Relaxed structures: Fm-3m SnTe(110) on I4/mmm Cs2HgO2(001)

2 cells of SnTe(110) on 3 of Cs2HgO2(001), with [1-10] along [010]; the film is strained by +3.1% and −2.8% in the plane and +0.6% along its normal. The learned potential PET-MAD placed the film on the substrate, for up to three pairs of terminations. DFT then relaxed up to 6 Å on each side of the interface, with the rest of the substrate held and the rest of the film rigid, and the same atoms of each slab alone.

The interface (18 Cs, 9 Hg, 18 O, 20 Sn and 20 Te atoms), relaxed in r2SCAN+rVV10:
85
Lattice="4.3577 0 0 0 13.0731 0 0 0 56" pbc="T T F"
Cs 2.184 2.185 6.568
Cs 2.184 6.543 6.568
Cs 2.184 10.9 6.568
O 0.009 0.009 7.127
O 0.009 4.367 7.127
O 0.009 8.725 7.127
Hg 0.004 0.004 9.091
Hg 0.004 4.362 9.091
Hg 0.004 8.72 9.091
O 0 0 11.059
O 0 4.358 11.059
O 0 8.715 11.059
Cs 2.179 2.179 11.473
Cs 2.179 6.536 11.473
Cs 2.179 10.894 11.473
Cs 0 0 13.969
Cs 0 4.358 13.969
Cs 0 8.715 13.969
O 2.179 2.179 14.382
O 2.179 6.536 14.382
O 2.179 10.894 14.382
Hg 2.179 2.179 16.366
Hg 2.179 6.536 16.366
Hg 2.179 10.894 16.366
O 2.179 2.179 18.349
O 2.179 6.536 18.349
O 2.179 10.894 18.349
Cs 0 0 18.762
Cs 0 4.358 18.762
Cs 0 8.715 18.762
Cs 2.179 2.179 21.258
Cs 2.179 6.536 21.258
Cs 2.179 10.894 21.258
O 0.003 4.419 21.511
O 0.003 13.018 21.519
O 0 8.707 22.291
Hg 4.349 0.043 23.486
Hg 4.349 4.339 23.479
Hg 4.348 8.67 24.244
O 4.336 0.111 25.429
O 4.335 4.265 25.42
Cs 2.161 2.183 26.14
Cs 2.159 11.242 26.05
Cs 2.158 6.052 26.307
O 4.339 8.626 26.274
Sn 4.335 8.499 28.395
Te 4.332 4.599 29.124
Te 4.333 11.3 29.058
Sn 4.332 1.696 29.336
Te 2.152 8.003 31.067
Sn 2.153 4.929 31.203
Sn 2.154 11.175 31.207
Te 2.153 1.4 31.3
Sn 4.332 8.116 33.407
Te 4.332 11.121 33.548
Te 4.332 4.583 33.603
Sn 4.332 1.624 33.694
Te 2.153 1.362 35.811
Sn 2.153 4.63 35.811
Te 2.153 7.898 35.811
Sn 2.153 11.166 35.811
Sn 4.332 1.362 38.064
Te 4.332 4.63 38.064
Sn 4.332 7.898 38.064
Te 4.332 11.166 38.064
Te 2.153 1.362 40.318
Sn 2.153 4.63 40.318
Te 2.153 7.898 40.318
Sn 2.153 11.166 40.318
Sn 4.332 1.362 42.571
Te 4.332 4.63 42.571
Sn 4.332 7.898 42.571
Te 4.332 11.166 42.571
Te 2.153 1.362 44.825
Sn 2.153 4.63 44.825
Te 2.153 7.898 44.825
Sn 2.153 11.166 44.825
Sn 4.336 1.33 47.323
Te 4.33 4.515 47.303
Sn 4.336 7.866 47.323
Te 4.33 11.052 47.303
Sn 2.149 4.806 49.339
Sn 2.149 11.342 49.339
Te 2.16 1.204 49.388
Te 2.16 7.741 49.388

The strained slab of Fm-3m SnTe(110) alone (20 Sn and 20 Te atoms), relaxed in r2SCAN+rVV10:
40
Lattice="4.3577 0 0 0 13.0731 0 0 0 33.6" pbc="T T F"
Te 4.324 4.611 6.589
Te 4.324 11.146 6.587
Sn 4.325 1.702 6.738
Sn 4.324 8.238 6.741
Sn 2.146 4.757 8.66
Sn 2.146 11.293 8.658
Te 2.146 1.391 8.766
Te 2.145 7.926 8.768
Te 4.325 4.604 11.184
Te 4.325 11.141 11.184
Sn 4.326 1.652 11.255
Sn 4.325 8.189 11.255
Te 2.147 1.433 13.408
Sn 2.147 4.701 13.408
Te 2.147 7.97 13.408
Sn 2.147 11.238 13.408
Sn 4.325 1.433 15.661
Te 4.325 4.701 15.661
Sn 4.325 7.97 15.661
Te 4.325 11.238 15.661
Te 2.147 1.433 17.915
Sn 2.147 4.701 17.915
Te 2.147 7.97 17.915
Sn 2.147 11.238 17.915
Sn 4.325 1.433 20.168
Te 4.325 4.701 20.168
Sn 4.325 7.97 20.168
Te 4.325 11.238 20.168
Te 2.147 1.433 22.422
Sn 2.147 4.701 22.422
Te 2.147 7.97 22.422
Sn 2.147 11.238 22.422
Sn 4.329 1.401 24.92
Te 4.324 4.587 24.9
Sn 4.329 7.938 24.92
Te 4.324 11.123 24.9
Sn 2.143 4.877 26.936
Sn 2.143 11.414 26.936
Te 2.154 1.276 26.986
Te 2.154 7.812 26.986
